Relaxed point defects in Ge2In2O7 (Fd-3m)

Each is one defect in a periodic cell, named by the atoms that it adds and removes. Nearby atoms may have rearranged, and its site needn't be the most stable one. Unless it was free, the lattice is the bulk crystal's, which may come from another functional.

One interstitial In atom (Ge16In17O56, charge +3), loosely relaxed in r2SCAN:
89
Lattice="0 9.7381 0 -9.7381 0 0 0 0 9.7381" pbc="T T T"
Ge -7.247 2.489 0.081
O -5.951 3.773 0.719
O -1.154 8.588 0.723
O -3.464 4.298 0.969
O -5.44 6.267 0.969
O -3.633 1.278 1.208
O -0.751 1.257 1.167
O -8.459 6.105 1.211
O -1.528 6.178 1.175
O -3.564 8.21 1.171
O -8.485 8.987 1.169
O -6.562 1.303 1.373
O -8.424 3.173 1.38
O -1.092 3.701 1.627
O -6.044 8.635 1.625
In -2.342 0.031 2.348
Ge -2.248 4.92 2.336
In -9.708 7.399 2.346
Ge -4.819 7.487 2.335
In -4.989 4.745 2.404
Ge -0.033 2.376 2.451
Ge -7.362 9.701 2.45
In -4.981 1.955 2.649
In -7.782 4.76 2.655
O -3.561 6.177 2.977
O -8.629 1.108 3.269
O -3.32 3.655 3.454
O -6.084 6.414 3.454
O -1.356 1.689 3.568
O -8.05 8.381 3.569
O -1.221 8.518 3.619
O -6.179 3.557 3.689
O -1.225 5.636 3.661
O -4.102 8.513 3.657
O -6.217 0.64 3.813
O -9.095 3.52 3.818
O -3.72 1.142 4.137
O -8.596 6.018 4.142
Ge -2.523 2.432 4.818
Ge -7.305 7.214 4.82
In -2.458 7.279 4.797
In -7.411 2.325 4.936
In -0.046 9.69 4.911
Ge -0.117 4.845 4.955
Ge -4.893 9.62 4.952
In -5.058 4.679 5.28
O -1.459 3.741 5.617
O -5.995 8.278 5.614
O -3.876 3.057 5.925
O -6.678 5.863 5.928
O -1.682 1.264 6.033
O -3.68 6.057 6.003
O -8.472 8.057 6.036
O -0.799 6.138 6.09
O -3.599 8.938 6.086
O -5.699 1.021 6.224
O -8.584 1.154 6.152
O -8.716 4.039 6.229
O -1.167 8.57 6.505
O -6.281 3.457 6.609
Ge -2.379 0.041 7.269
Ge -4.902 2.336 7.321
Ge -7.4 4.836 7.324
In -2.351 4.984 7.284
Ge -9.695 7.36 7.271
In -4.755 7.385 7.282
In -0.037 2.402 7.358
In -7.336 9.703 7.359
O -3.593 1.252 8.063
O -8.482 6.148 8.066
O -4.055 3.711 8.307
O -6.023 5.68 8.309
O -1.161 0.823 8.478
O -1.205 3.707 8.515
O -1.141 6.608 8.504
O -6.032 8.531 8.514
O -8.916 8.58 8.479
O -3.13 8.593 8.5
O -5.996 1.682 8.678
O -8.052 3.746 8.684
O -3.556 6.179 8.805
O -8.456 1.286 9.004
Ge -4.788 4.945 9.434
In -4.774 0.033 9.663
Ge -9.684 0.056 9.697
In -2.423 2.485 9.714
In -9.703 4.965 9.665
In -7.252 7.314 9.715
Ge -2.354 7.385 9.689

One interstitial In atom (Ge16In17O56, charge +1), loosely relaxed in r2SCAN:
89
Lattice="0 9.7381 0 -9.7381 0 0 0 0 9.7381" pbc="T T T"
Ge -7.251 2.486 0.037
O -5.974 3.759 0.541
O -1.16 8.58 0.723
O -3.479 4.295 0.982
O -5.441 6.257 0.98
O -0.758 1.246 1.169
O -3.642 1.268 1.216
O -8.469 6.096 1.217
O -1.542 6.168 1.178
O -3.571 8.196 1.176
O -8.494 8.98 1.17
O -6.569 1.297 1.334
O -8.438 3.168 1.336
O -1.104 3.693 1.604
O -6.047 8.631 1.603
In -2.364 0.03 2.361
Ge -0.032 2.378 2.436
In -5.054 4.685 2.408
Ge -2.259 4.908 2.355
In -9.708 7.374 2.36
Ge -4.829 7.479 2.353
Ge -7.36 9.705 2.436
In -5.016 2.001 2.666
In -7.737 4.722 2.667
O -3.586 6.152 2.976
O -8.596 1.142 3.256
O -3.151 3.663 3.497
O -6.075 6.587 3.496
O -1.311 1.638 3.589
O -8.1 8.427 3.59
O -1.228 8.51 3.612
O -1.217 5.674 3.66
O -4.064 8.52 3.658
O -6.185 0.578 3.772
O -6.265 3.471 3.849
O -9.159 3.552 3.773
O -3.709 1.163 4.133
O -8.574 6.028 4.135
Ge -2.491 2.447 4.81
Ge -7.29 7.246 4.811
In -2.471 7.267 4.781
Ge -0.102 4.858 4.94
Ge -4.879 9.635 4.938
In -0.048 9.688 4.884
In -7.436 2.301 5.005
In -5.061 4.675 5.236
O -1.403 3.727 5.657
O -6.01 8.335 5.656
O -3.84 3.072 5.934
O -6.663 5.898 5.934
O -1.683 1.263 6.042
O -3.677 6.059 6.011
O -8.474 8.054 6.043
O -0.789 6.135 6.094
O -3.602 8.948 6.092
O -8.613 1.124 6.179
O -5.694 1.064 6.184
O -8.672 4.043 6.186
O -1.168 8.568 6.504
O -6.233 3.504 6.679
Ge -2.379 0.039 7.274
Ge -4.886 2.35 7.317
Ge -7.386 4.851 7.317
In -2.354 4.973 7.278
Ge -9.697 7.358 7.275
In -4.766 7.381 7.277
In -0.046 2.421 7.357
In -7.316 9.692 7.357
O -3.597 1.247 8.066
O -8.488 6.142 8.067
O -4.018 3.711 8.312
O -6.024 5.717 8.313
O -1.165 0.819 8.481
O -1.213 3.707 8.524
O -1.145 6.605 8.505
O -6.031 8.523 8.523
O -8.919 8.573 8.482
O -3.132 8.59 8.503
O -6.018 1.633 8.625
O -8.103 3.721 8.627
O -3.557 6.178 8.806
O -8.468 1.271 8.995
Ge -4.792 4.943 9.428
Ge -9.691 0.047 9.697
In -4.796 0.037 9.684
In -2.445 2.498 9.731
In -9.7 4.942 9.685
In -7.239 7.291 9.731
Ge -2.36 7.377 9.696

One interstitial In atom (Ge16In17O56, charge +2, atomic moments summing to 0.8 μB), loosely relaxed in r2SCAN:
89
Lattice="0 9.7381 0 -9.7381 0 0 0 0 9.7381" pbc="T T T"
Ge -7.253 2.484 0.06
O -5.968 3.767 0.658
O -1.16 8.579 0.724
O -3.475 4.291 0.979
O -5.446 6.261 0.98
O -0.756 1.246 1.175
O -3.636 1.265 1.209
O -8.472 6.102 1.21
O -1.534 6.168 1.173
O -3.571 8.203 1.172
O -8.492 8.981 1.175
O -6.563 1.295 1.348
O -8.44 3.174 1.35
O -1.106 3.69 1.619
O -6.048 8.63 1.619
Ge -2.253 4.913 2.345
Ge -4.824 7.483 2.344
In -2.354 0.024 2.362
Ge -0.031 2.378 2.444
In -5.003 4.732 2.405
In -9.714 7.384 2.362
Ge -7.359 9.705 2.444
In -4.989 1.965 2.649
In -7.772 4.749 2.65
O -3.567 6.17 2.982
O -8.604 1.133 3.259
O -3.248 3.657 3.473
O -6.08 6.488 3.474
O -1.327 1.666 3.586
O -8.072 8.41 3.587
O -1.222 8.516 3.621
O -6.206 3.531 3.736
O -1.22 5.65 3.657
O -4.087 8.517 3.656
O -6.199 0.616 3.791
O -9.12 3.538 3.793
O -3.708 1.15 4.132
O -8.587 6.029 4.133
Ge -2.508 2.438 4.819
Ge -7.3 7.23 4.82
In -2.456 7.281 4.8
Ge -0.105 4.853 4.944
Ge -4.884 9.632 4.943
In -0.04 9.697 4.894
In -7.414 2.323 4.961
In -5.049 4.688 5.269
O -1.428 3.736 5.631
O -6.001 8.309 5.631
O -3.852 3.071 5.934
O -6.667 5.885 5.935
O -1.679 1.267 6.046
O -3.673 6.064 6.018
O -8.47 8.059 6.046
O -0.792 6.136 6.089
O -3.601 8.944 6.088
O -8.591 1.146 6.157
O -5.696 1.051 6.196
O -8.686 4.042 6.197
O -1.169 8.568 6.505
O -6.255 3.482 6.632
Ge -2.381 0.039 7.273
Ge -4.894 2.345 7.316
Ge -7.391 4.844 7.317
In -2.351 4.974 7.287
Ge -9.698 7.357 7.273
In -4.763 7.386 7.287
In -0.037 2.409 7.351
In -7.329 9.702 7.352
O -3.6 1.247 8.067
O -8.489 6.138 8.067
O -4.045 3.709 8.319
O -6.027 5.692 8.319
O -1.169 0.817 8.486
O -1.209 3.698 8.515
O -1.149 6.603 8.501
O -6.039 8.528 8.515
O -8.92 8.57 8.486
O -3.134 8.588 8.5
O -6.011 1.663 8.647
O -8.074 3.727 8.649
O -3.562 6.175 8.809
O -8.464 1.274 9
Ge -4.793 4.943 9.441
Ge -9.69 0.048 9.701
In -4.793 0.029 9.672
In -2.431 2.481 9.717
In -9.708 4.944 9.673
In -7.256 7.306 9.718
Ge -2.36 7.377 9.692

O in place of one Ge atom (Ge15In16O57, charge +2, atomic moments summing to 1.7 μB), loosely relaxed in r2SCAN:
88
Lattice="0 9.7381 0 -9.7381 0 0 0 0 9.7381" pbc="T T T"
Ge -7.268 2.425 0.034
In -4.855 9.734 0.002
O -0.509 0.02 0.432
O -6.057 3.622 0.824
O -1.253 8.696 0.927
O -6.586 1.139 1.171
O -0.933 1.11 1.186
O -3.671 1.237 1.219
O -8.535 3.136 1.202
O -3.601 4.149 1.167
O -8.495 6.016 1.225
O -5.617 6.082 1.224
O -1.631 6.166 1.232
O -3.612 8.057 1.236
O -8.466 8.729 1.266
O -1.202 3.605 1.637
O -6.038 8.517 1.692
In -4.882 2.431 2.444
In -7.256 4.879 2.446
Ge -2.412 4.874 2.418
Ge -4.851 7.28 2.446
Ge -7.303 9.701 2.433
Ge -9.693 2.475 2.483
In -9.683 7.236 2.508
In -2.58 0.001 2.576
O -8.601 1.127 3.122
O -3.615 6.091 3.219
O -6.114 0.787 3.645
O -1.246 1.679 3.591
O -3.218 3.643 3.608
O -1.172 5.595 3.625
O -8.911 3.636 3.68
O -6.078 3.647 3.663
O -6.07 6.508 3.669
O -8.057 8.513 3.711
O -4.124 8.519 3.665
O -1.223 8.497 3.66
O -3.681 1.219 4.115
O -8.513 6.082 4.145
Ge -2.451 2.451 4.838
In -0.008 9.737 4.845
In -7.278 2.443 4.894
Ge -9.731 4.859 4.886
In -4.851 4.864 4.855
Ge -7.276 7.283 4.895
In -2.431 7.288 4.875
Ge -4.9 9.734 4.88
O -1.224 3.641 5.609
O -6.102 8.529 5.656
O -8.528 1.211 6.019
O -1.687 1.202 6.025
O -5.652 1.222 6.087
O -3.661 3.225 6.065
O -8.55 4.087 6.121
O -6.522 6.089 6.119
O -3.664 6.09 6.082
O -0.819 6.086 6.089
O -8.52 8.047 6.128
O -3.658 8.94 6.08
O -6.104 3.651 6.522
O -1.183 8.555 6.569
In -0.05 2.449 7.227
In -7.245 0.06 7.293
Ge -4.88 2.451 7.287
Ge -7.312 4.859 7.306
In -2.452 4.857 7.268
In -4.898 7.299 7.282
Ge -0.029 7.28 7.305
Ge -2.455 9.731 7.269
O -3.682 1.213 8.024
O -8.578 6.018 8.072
O -1.331 0.99 8.444
O -8.726 8.498 8.402
O -6.05 1.683 8.543
O -4.12 3.66 8.509
O -1.226 3.709 8.495
O -6.031 8.524 8.522
O -8.044 3.629 8.552
O -6.128 5.621 8.555
O -1.186 6.618 8.581
O -3.155 8.576 8.569
O -8.499 1.35 8.727
O -3.675 6.091 8.915
In -2.529 2.512 9.686
In -9.719 4.848 9.73
Ge -4.878 4.873 9.737
In -7.276 7.28 9.73
Ge -2.496 7.266 9.705

O in place of one Ge atom (Ge15In16O57, charge -2), loosely relaxed in r2SCAN:
88
Lattice="0 9.7381 0 -9.7381 0 0 0 0 9.7381" pbc="T T T"
In -2.271 2.3 0.025
In -9.737 4.899 0.046
O -9.297 9.345 0.048
Ge -2.472 7.33 0.069
O -5.987 3.511 0.774
O -6.681 1.05 1.034
O -4.002 7.931 0.968
O -3.706 1.179 1.181
O -3.588 4.035 1.203
O -5.682 5.93 1.241
O -1.715 6.013 1.209
O -1.547 8.431 1.173
O -8.654 8.761 1.201
O -0.894 1.307 1.322
O -8.461 3.175 1.272
O -8.531 6.086 1.272
O -6.266 8.386 1.679
O -1.102 3.765 1.753
In -4.852 2.432 2.387
Ge -0.004 2.432 2.436
In -7.342 4.819 2.435
Ge -2.434 4.853 2.448
Ge -4.934 7.265 2.4
In -0.17 7.283 2.404
Ge -7.34 9.727 2.397
In -2.321 0.131 2.456
O -8.511 1.211 3.16
O -3.691 6.069 3.179
O -6.047 0.77 3.52
O -4.107 8.522 3.534
O -6.075 3.635 3.641
O -3.208 3.647 3.644
O -6.129 6.502 3.648
O -8.12 8.534 3.639
O -8.936 3.667 3.724
O -1.263 5.663 3.727
O -1.146 1.731 3.755
O -1.225 8.54 3.782
O -3.634 1.215 4.051
O -8.576 6.127 4.183
Ge -4.862 9.724 4.786
Ge -2.444 2.446 4.866
In -7.326 2.463 4.854
In -4.903 4.884 4.862
Ge -7.324 7.329 4.874
In -2.477 7.316 4.866
In -9.719 9.724 4.885
Ge -0.009 4.893 4.951
O -6.061 8.519 5.556
O -1.262 3.685 5.681
O -8.541 1.241 5.976
O -5.669 1.233 5.991
O -1.726 1.197 6.026
O -3.699 3.205 6.035
O -3.616 8.935 6.009
O -6.526 6.098 6.069
O -3.655 6.069 6.076
O -8.573 4.124 6.211
O -0.795 6.11 6.191
O -8.482 8.146 6.161
O -6.12 3.658 6.535
O -1.15 8.584 6.613
Ge -2.423 0.029 7.323
In -0.14 2.342 7.29
Ge -4.874 2.422 7.261
Ge -7.287 4.925 7.327
In -2.449 4.86 7.343
In -4.821 7.349 7.283
In -7.307 0.159 7.356
Ge -9.724 7.358 7.357
O -3.784 1.104 7.969
O -8.411 6.251 8.064
O -1.323 0.924 8.459
O -6.031 1.708 8.508
O -4.059 3.604 8.477
O -5.948 5.677 8.476
O -6.073 8.53 8.46
O -3.17 8.471 8.467
O -8.451 1.541 8.573
O -1.19 3.725 8.554
O -1.07 6.684 8.689
O -8.724 8.612 8.658
O -7.939 3.989 8.764
O -3.53 5.996 8.944
In -4.881 0.003 9.673
Ge -7.333 2.461 9.666
Ge -4.801 4.791 9.721
In -7.176 7.18 9.736

O in place of one Ge atom (Ge15In16O57, charge -4), loosely relaxed in r2SCAN:
88
Lattice="0 9.7381 0 -9.7381 0 0 0 0 9.7381" pbc="T T T"
In -4.871 0.156 0.022
In -2.064 2.062 0
Ge -7.273 2.489 0.011
Ge -2.443 7.342 0.015
In -7.468 7.513 0.148
O -8.178 9.727 0.514
O -6.444 4.003 0.642
O -8.806 3.057 0.912
O -1.191 8.325 0.869
O -8.667 5.9 1.046
O -1.838 5.885 1.048
O -5.777 6.338 1.137
O -3.595 1.237 1.242
O -4.004 4.17 1.264
O -3.609 8.066 1.317
O -0.856 1.081 1.416
O -6.44 1.558 1.419
O -1.448 3.533 1.602
O -5.839 8.891 1.771
O -8.201 8.136 1.999
Ge -2.616 4.81 2.339
In -0.236 7.12 2.295
In -2.332 9.629 2.327
Ge -7.351 0.053 2.378
Ge -0.066 2.419 2.358
In -7.357 5.03 2.405
Ge -4.903 7.406 2.442
In -4.815 2.423 2.516
O -8.451 1.363 3.146
O -3.786 6.048 3.186
O -9.057 3.84 3.347
O -1.346 5.608 3.528
O -3.27 3.607 3.632
O -6.154 3.748 3.597
O -6.179 6.651 3.581
O -1.2 8.502 3.712
O -5.959 0.941 3.79
O -1.052 1.777 3.8
O -4.121 8.452 3.809
O -8.63 6.227 3.993
O -3.517 1.118 4.119
O -7.78 9.01 4.106
Ge -0.055 4.894 4.719
In -9.702 0.017 4.839
In -4.963 4.924 4.845
Ge -7.346 7.373 4.836
In -7.232 2.36 4.851
Ge -2.421 2.42 4.852
In -2.466 7.378 4.941
Ge -4.831 0.016 4.984
O -1.267 3.715 5.599
O -8.519 3.99 5.813
O -6.01 8.415 5.799
O -6.677 5.968 5.906
O -0.865 6.122 5.929
O -1.642 1.214 6.037
O -3.66 3.192 6.048
O -8.478 1.169 6.129
O -3.734 6.115 6.085
O -8.587 7.962 6.052
O -3.596 9.003 6.201
O -5.59 1.136 6.29
O -6.089 3.605 6.451
O -1.19 8.522 6.576
In -0.067 2.439 7.163
Ge -7.385 4.775 7.176
In -2.527 4.864 7.288
Ge -0.036 7.187 7.281
In -7.458 9.493 7.336
Ge -2.3 0.069 7.373
Ge -4.817 2.488 7.352
In -4.872 7.376 7.389
O -8.85 5.656 7.842
O -3.494 1.37 8.107
O -8.066 3.339 8.247
O -0.981 0.866 8.38
O -1.321 3.607 8.442
O -4.207 3.924 8.385
O -6.255 5.732 8.377
O -1.394 6.498 8.402
O -8.809 8.17 8.449
O -6.032 8.591 8.627
O -3.137 8.692 8.648
O -5.825 1.86 8.749
O -3.832 6.287 8.99
O -8.108 0.944 9.12
In -0.115 4.753 9.641
Ge -5.048 5.011 9.676

O in place of one Ge atom (Ge15In16O57, charge +3, atomic moments summing to 2.6 μB), loosely relaxed in r2SCAN:
88
Lattice="0 9.7381 0 -9.7381 0 0 0 0 9.7381" pbc="T T T"
Ge -7.314 2.455 0.026
In -4.844 9.715 0.015
In -7.217 7.281 0.074
O -0.542 0.057 0.419
O -6.092 3.645 0.82
O -1.23 8.723 0.872
O -0.949 1.11 1.187
O -6.568 1.173 1.162
O -3.656 1.237 1.223
O -8.583 3.112 1.19
O -3.624 4.15 1.172
O -8.49 5.986 1.223
O -5.605 6.101 1.218
O -1.615 6.151 1.22
O -3.561 8.043 1.24
O -8.456 8.651 1.396
O -1.227 3.58 1.655
O -5.972 8.562 1.676
Ge -7.253 0.008 2.426
In -4.877 2.448 2.434
Ge -2.421 4.859 2.423
Ge -4.827 7.287 2.445
Ge -9.692 2.484 2.515
In -7.25 4.869 2.458
In -9.703 7.157 2.54
In -2.592 0.004 2.599
O -8.586 1.131 3.124
O -3.603 6.092 3.217
O -6.09 0.803 3.648
O -1.234 1.663 3.623
O -3.222 3.638 3.616
O -1.172 5.574 3.619
O -8.018 8.498 3.621
O -1.217 8.488 3.637
O -8.9 3.627 3.702
O -6.074 3.643 3.667
O -6.06 6.511 3.651
O -4.111 8.516 3.681
O -3.666 1.215 4.137
O -8.501 6.062 4.118
In -0.017 0.007 4.834
In -4.854 4.871 4.849
Ge -4.894 0 4.891
In -7.26 2.429 4.902
Ge -2.455 2.463 4.86
Ge -9.732 4.862 4.891
Ge -7.281 7.269 4.868
In -2.438 7.291 4.868
O -1.217 3.647 5.619
O -6.115 8.526 5.625
O -8.532 1.214 6.024
O -8.563 8.077 6
O -5.658 1.207 6.093
O -1.714 1.228 6.074
O -3.666 3.231 6.081
O -8.554 4.133 6.142
O -6.52 6.095 6.104
O -3.663 6.09 6.076
O -0.818 6.113 6.06
O -3.677 8.929 6.109
O -6.12 3.651 6.519
O -1.188 8.594 6.573
In -2.439 4.859 7.247
In -7.312 9.653 7.236
Ge -2.48 0 7.279
Ge -4.905 2.447 7.269
In -9.686 2.502 7.268
Ge -7.295 4.885 7.312
In -4.904 7.28 7.28
Ge -0.036 7.323 7.266
O -8.541 6.135 8.041
O -3.732 1.204 8.07
O -1.28 1.027 8.396
O -6.154 1.693 8.505
O -4.169 3.638 8.52
O -1.235 3.707 8.498
O -6.119 5.646 8.547
O -1.197 6.588 8.539
O -8.747 8.371 8.515
O -6.03 8.519 8.519
O -8.09 3.729 8.577
O -3.122 8.586 8.594
O -8.396 1.227 8.736
O -3.675 6.067 8.902
In -2.568 2.542 9.673
Ge -4.898 4.871 9.733
In -0.003 4.865 9.733
Ge -2.495 7.223 9.68

O in place of one Ge atom (Ge15In16O57, charge +1, atomic moments summing to 2.6 μB), loosely relaxed in r2SCAN:
88
Lattice="0 9.7381 0 -9.7381 0 0 0 0 9.7381" pbc="T T T"
In -4.853 0 0.003
In -7.28 7.297 0.005
O -0.454 9.735 0.459
O -6.09 3.634 0.792
O -1.217 8.635 0.964
O -0.955 1.113 1.2
O -6.587 1.171 1.184
O -3.677 1.236 1.222
O -8.554 3.125 1.191
O -3.634 4.139 1.184
O -8.504 6.015 1.222
O -5.627 6.094 1.216
O -1.631 6.139 1.225
O -3.594 8.06 1.252
O -8.427 8.705 1.318
O -1.223 3.601 1.628
O -5.995 8.551 1.684
In -4.904 2.435 2.418
In -7.278 4.85 2.429
Ge -2.424 4.868 2.423
Ge -4.847 7.286 2.448
Ge -7.287 9.712 2.435
Ge -9.717 2.446 2.463
In -9.695 7.241 2.508
In -2.575 0.001 2.574
O -8.591 1.137 3.135
O -3.622 6.089 3.214
O -1.26 1.674 3.583
O -3.219 3.647 3.618
O -1.189 5.596 3.635
O -6.114 0.788 3.657
O -8.937 3.623 3.665
O -6.086 3.645 3.658
O -6.073 6.515 3.656
O -8.04 8.507 3.674
O -4.112 8.511 3.689
O -1.227 8.497 3.676
O -3.697 1.225 4.106
O -8.508 6.061 4.107
Ge -2.452 2.446 4.84
In -7.29 2.427 4.878
Ge -9.735 4.858 4.884
In -4.858 4.867 4.852
Ge -7.291 7.281 4.879
In -2.424 7.295 4.901
Ge -4.901 9.736 4.893
In 0.001 9.725 4.85
O -1.219 3.635 5.623
O -6.101 8.518 5.654
O -8.531 1.213 6.021
O -1.691 1.177 5.982
O -8.549 8.052 6.04
O -5.657 1.217 6.094
O -3.658 3.216 6.069
O -8.536 4.1 6.105
O -6.529 6.083 6.097
O -3.664 6.087 6.082
O -0.797 6.094 6.093
O -3.665 8.946 6.108
O -6.101 3.651 6.523
O -1.192 8.559 6.582
Ge -2.44 0.018 7.277
In -0.012 2.442 7.272
Ge -4.884 2.455 7.285
Ge -7.302 4.867 7.301
In -2.433 4.884 7.273
Ge -9.729 7.33 7.308
In -4.884 7.305 7.285
In -7.316 9.73 7.306
O -3.68 1.226 8.041
O -8.543 6.068 8.069
O -1.331 1.038 8.413
O -6.05 1.677 8.538
O -8.07 3.672 8.545
O -4.112 3.671 8.504
O -1.225 3.724 8.502
O -6.103 5.636 8.53
O -8.744 8.46 8.478
O -6.025 8.521 8.526
O -1.188 6.612 8.559
O -3.14 8.595 8.584
O -8.482 1.271 8.736
O -3.663 6.108 8.934
Ge -7.312 2.407 9.726
In -2.51 2.499 9.694
In -9.729 4.87 9.725
Ge -4.886 4.875 9.731
Ge -2.466 7.289 9.714

O in place of one Ge atom (Ge15In16O57, charge -1, atomic moments summing to 0.9 μB), loosely relaxed in r2SCAN:
88
Lattice="0 9.7381 0 -9.7381 0 0 0 0 9.7381" pbc="T T T"
In -2.282 2.309 0.024
In 0 4.898 0.038
In -7.163 7.167 0
Ge -2.465 7.32 0.048
O -9.331 9.344 0.019
O -6.006 3.546 0.772
O -6.634 1.083 1.069
O -3.904 7.987 1.052
O -1.424 8.455 1.063
O -8.617 8.818 1.142
O -3.7 1.188 1.187
O -3.597 4.051 1.211
O -5.659 5.971 1.234
O -1.721 6.061 1.245
O -0.891 1.308 1.311
O -8.467 3.186 1.258
O -8.528 6.096 1.262
O -1.112 3.775 1.731
O -6.247 8.413 1.674
Ge -7.3 0.021 2.43
In -2.32 0.106 2.42
Ge -0.008 2.441 2.429
In -4.83 2.452 2.402
In -7.34 4.832 2.447
Ge -4.924 7.277 2.418
In -0.136 7.266 2.441
Ge -2.439 4.861 2.454
O -8.507 1.22 3.163
O -3.695 6.07 3.2
O -6.044 0.789 3.554
O -6.074 3.643 3.64
O -6.137 6.515 3.647
O -8.131 8.532 3.61
O -4.116 8.522 3.569
O -1.147 1.724 3.741
O -3.203 3.647 3.651
O -8.942 3.669 3.701
O -1.262 5.656 3.724
O -1.236 8.538 3.748
O -3.627 1.214 4.054
O -8.579 6.128 4.171
Ge -4.856 9.736 4.803
In -0.018 0.017 4.884
Ge -2.436 2.438 4.867
In -7.328 2.475 4.858
In -4.9 4.887 4.865
Ge -0.014 4.876 4.933
Ge -7.332 7.333 4.871
In -2.484 7.321 4.866
O -6.094 8.55 5.568
O -1.243 3.66 5.681
O -8.536 1.245 6.01
O -5.658 1.244 6
O -1.719 1.179 6.023
O -3.637 8.936 6.032
O -3.677 3.201 6.053
O -6.528 6.119 6.08
O -3.656 6.069 6.084
O -8.553 4.124 6.17
O -0.807 6.083 6.169
O -8.502 8.14 6.16
O -6.101 3.675 6.522
O -1.177 8.557 6.603
Ge -2.432 0.027 7.324
In -7.265 0.123 7.303
In -0.104 2.339 7.331
Ge -4.873 2.431 7.266
In -2.466 4.828 7.327
Ge -7.291 4.915 7.312
In -4.827 7.34 7.286
Ge -0.019 7.31 7.317
O -3.792 1.108 7.993
O -8.431 6.23 8.068
O -1.32 0.923 8.454
O -6.076 1.714 8.479
O -4.064 3.605 8.492
O -5.987 5.651 8.494
O -6.084 8.523 8.475
O -3.178 8.477 8.482
O -1.193 3.716 8.55
O -8.463 1.406 8.693
O -8 3.881 8.672
O -1.091 6.644 8.667
O -8.786 8.584 8.663
O -3.559 6.014 8.949
In -4.879 0.001 9.687
Ge -7.319 2.457 9.692
Ge -4.806 4.8 9.727

O in place of one Ge atom (Ge15In16O57, charge -3, atomic moments summing to 0.9 μB), loosely relaxed in r2SCAN:
88
Lattice="0 9.7381 0 -9.7381 0 0 0 0 9.7381" pbc="T T T"
In -4.843 0.129 0.012
Ge -7.273 2.503 0.002
Ge -2.416 7.345 0.037
In -7.368 7.338 0.06
O -8.787 0.381 0.298
O -6.383 3.952 0.684
O -8.778 3.079 0.932
O -1.15 8.317 0.892
O -1.829 5.874 1.035
O -8.625 5.931 1.113
O -5.724 6.305 1.138
O -3.941 4.131 1.241
O -3.614 1.233 1.252
O -0.897 1.123 1.382
O -6.535 1.439 1.381
O -3.559 8.028 1.365
O -1.406 3.555 1.616
O -8.205 8.449 1.656
O -5.778 8.868 1.802
Ge -2.591 4.818 2.348
In -0.099 7.227 2.329
In -2.31 9.617 2.297
Ge -0.059 2.411 2.362
In -7.347 4.959 2.43
Ge -7.254 0.04 2.516
In -4.831 2.391 2.499
Ge -4.877 7.378 2.465
O -8.473 1.329 3.184
O -3.809 5.998 3.195
O -9.053 3.814 3.38
O -1.334 5.638 3.527
O -6.218 6.635 3.54
O -3.263 3.591 3.617
O -6.135 3.685 3.613
O -1.189 8.512 3.714
O -6.022 0.86 3.796
O -1.112 1.743 3.755
O -4.105 8.406 3.858
O -8.637 6.217 3.991
O -7.899 8.858 4.028
O -3.592 1.135 4.133
Ge -0.076 4.894 4.721
In -0.001 0.067 4.829
Ge -2.442 2.414 4.844
Ge -7.336 7.313 4.849
In -7.238 2.365 4.898
In -4.904 4.862 4.853
In -2.431 7.377 4.96
Ge -4.817 9.723 5.001
O -1.269 3.698 5.583
O -8.53 4.015 5.839
O -6.025 8.413 5.774
O -6.626 5.942 5.912
O -1.664 1.203 6.019
O -3.676 3.2 6.04
O -0.855 6.113 5.962
O -8.486 1.158 6.121
O -3.717 6.109 6.082
O -8.541 7.901 6.091
O -5.596 1.133 6.268
O -3.599 8.986 6.251
O -6.103 3.591 6.467
O -1.147 8.549 6.593
In -0.058 2.465 7.172
Ge -7.386 4.781 7.191
In -2.498 4.884 7.284
Ge -0.015 7.203 7.319
In -7.457 9.447 7.279
Ge -2.289 0.079 7.394
Ge -4.83 2.483 7.352
In -4.867 7.351 7.369
O -8.83 5.679 7.9
O -3.508 1.381 8.097
O -8.046 3.369 8.258
O -1.001 0.935 8.381
O -1.305 3.648 8.45
O -4.207 3.925 8.374
O -6.259 5.731 8.417
O -1.38 6.533 8.413
O -8.755 8.182 8.489
O -6.023 8.594 8.61
O -5.846 1.834 8.75
O -3.095 8.742 8.717
O -8.168 1.004 8.996
O -3.819 6.305 8.985
In -2.129 2.138 9.734
In -0.139 4.795 9.706
Ge -4.996 4.992 9.691
